Relaxed structures from a DFT study of the reaction Ru(dmpd)2* + H* → Ru(dmpd)* + Hdmpd* on Ru(0001) precovered with 10.1 H per nm²

They can include metastable forms and reference structures, such as a clean host or a free molecule. Learned potentials proposed many of the starting structures, and made any amorphous part.

A slab (H16Ru100), relaxed in rev-vdW-DF2 with the first 50 atoms held:
116
Lattice="13.5531 0 0 -6.7765 11.7373 0 0 0 27.5" pbc="T T F"
Ru 0 1.565 6
Ru 2.711 1.565 6
Ru 5.421 1.565 6
Ru 8.132 1.565 6
Ru 10.842 1.565 6
Ru -1.355 3.912 6
Ru 1.355 3.912 6
Ru 4.066 3.912 6
Ru 6.777 3.912 6
Ru 9.487 3.912 6
Ru -2.711 6.26 6
Ru 0 6.26 6
Ru 2.711 6.26 6
Ru 5.421 6.26 6
Ru 8.132 6.26 6
Ru -4.066 8.607 6
Ru -1.355 8.607 6
Ru 1.355 8.607 6
Ru 4.066 8.607 6
Ru 6.776 8.607 6
Ru -5.421 10.955 6
Ru -2.711 10.955 6
Ru 0 10.955 6
Ru 2.711 10.955 6
Ru 5.421 10.955 6
Ru 1.355 0.782 8.138
Ru 4.066 0.782 8.138
Ru 6.777 0.782 8.138
Ru 9.487 0.782 8.138
Ru 12.198 0.782 8.138
Ru 0 3.13 8.138
Ru 2.711 3.13 8.138
Ru 5.421 3.13 8.138
Ru 8.132 3.13 8.138
Ru 10.843 3.13 8.138
Ru -1.355 5.477 8.138
Ru 1.355 5.477 8.138
Ru 4.066 5.477 8.138
Ru 6.777 5.477 8.138
Ru 9.487 5.477 8.138
Ru -2.711 7.825 8.138
Ru 0 7.825 8.138
Ru 2.711 7.825 8.138
Ru 5.421 7.825 8.138
Ru 8.132 7.825 8.138
Ru -4.066 10.172 8.138
Ru -1.355 10.172 8.138
Ru 1.355 10.172 8.138
Ru 4.066 10.172 8.138
Ru 6.777 10.172 8.138
Ru 0 1.566 10.269
Ru 2.713 1.564 10.27
Ru 5.425 1.564 10.258
Ru 8.134 1.561 10.266
Ru 10.84 1.565 10.263
Ru -1.354 3.911 10.266
Ru 1.356 3.91 10.271
Ru 4.069 3.911 10.27
Ru 6.778 3.912 10.257
Ru 9.485 3.912 10.267
Ru -2.711 6.26 10.265
Ru -0.001 6.261 10.263
Ru 2.712 6.26 10.259
Ru 5.421 6.263 10.263
Ru 8.134 6.26 10.258
Ru -4.063 8.608 10.264
Ru -1.351 8.607 10.271
Ru 1.361 8.61 10.26
Ru 4.062 8.611 10.26
Ru 6.776 8.604 10.262
Ru -2.706 10.95 10.263
Ru 2.711 10.947 10.26
Ru -5.419 10.955 10.268
Ru 0.008 10.956 10.259
Ru 5.42 10.955 10.257
Ru 6.773 0.775 12.324
Ru 9.476 0.751 12.342
Ru 0.036 7.842 12.345
Ru 2.712 7.831 12.32
Ru 5.386 7.845 12.345
Ru -1.317 10.19 12.344
Ru 1.351 10.17 12.323
Ru 4.064 10.168 12.321
Ru 1.357 0.784 12.392
Ru 4.102 0.777 12.364
Ru 12.177 0.754 12.361
Ru 0.007 3.123 12.393
Ru 2.714 3.13 12.394
Ru 5.442 3.097 12.365
Ru 8.112 3.097 12.368
Ru 10.841 3.11 12.39
Ru -1.335 5.487 12.39
Ru 1.37 5.508 12.36
Ru 4.054 5.507 12.364
Ru 6.758 5.469 12.389
Ru 9.489 5.476 12.388
Ru -2.69 7.837 12.396
Ru 8.112 7.836 12.39
Ru -4.047 10.187 12.391
Ru 6.746 10.168 12.362
H 1.356 2.35 13.444
H 4.114 2.328 13.432
H 9.459 2.305 13.42
H 12.172 2.329 13.422
H 0.002 4.719 13.422
H 5.436 4.706 13.414
H 8.11 4.683 13.41
H 10.838 4.693 13.416
H 2.715 4.751 13.43
H 9.481 7.046 13.415
H -1.33 7.062 13.424
H 6.747 7.051 13.412
H -2.684 9.402 13.422
H 8.11 9.382 13.414
H -4.044 11.729 13.427
H 6.726 11.704 13.428
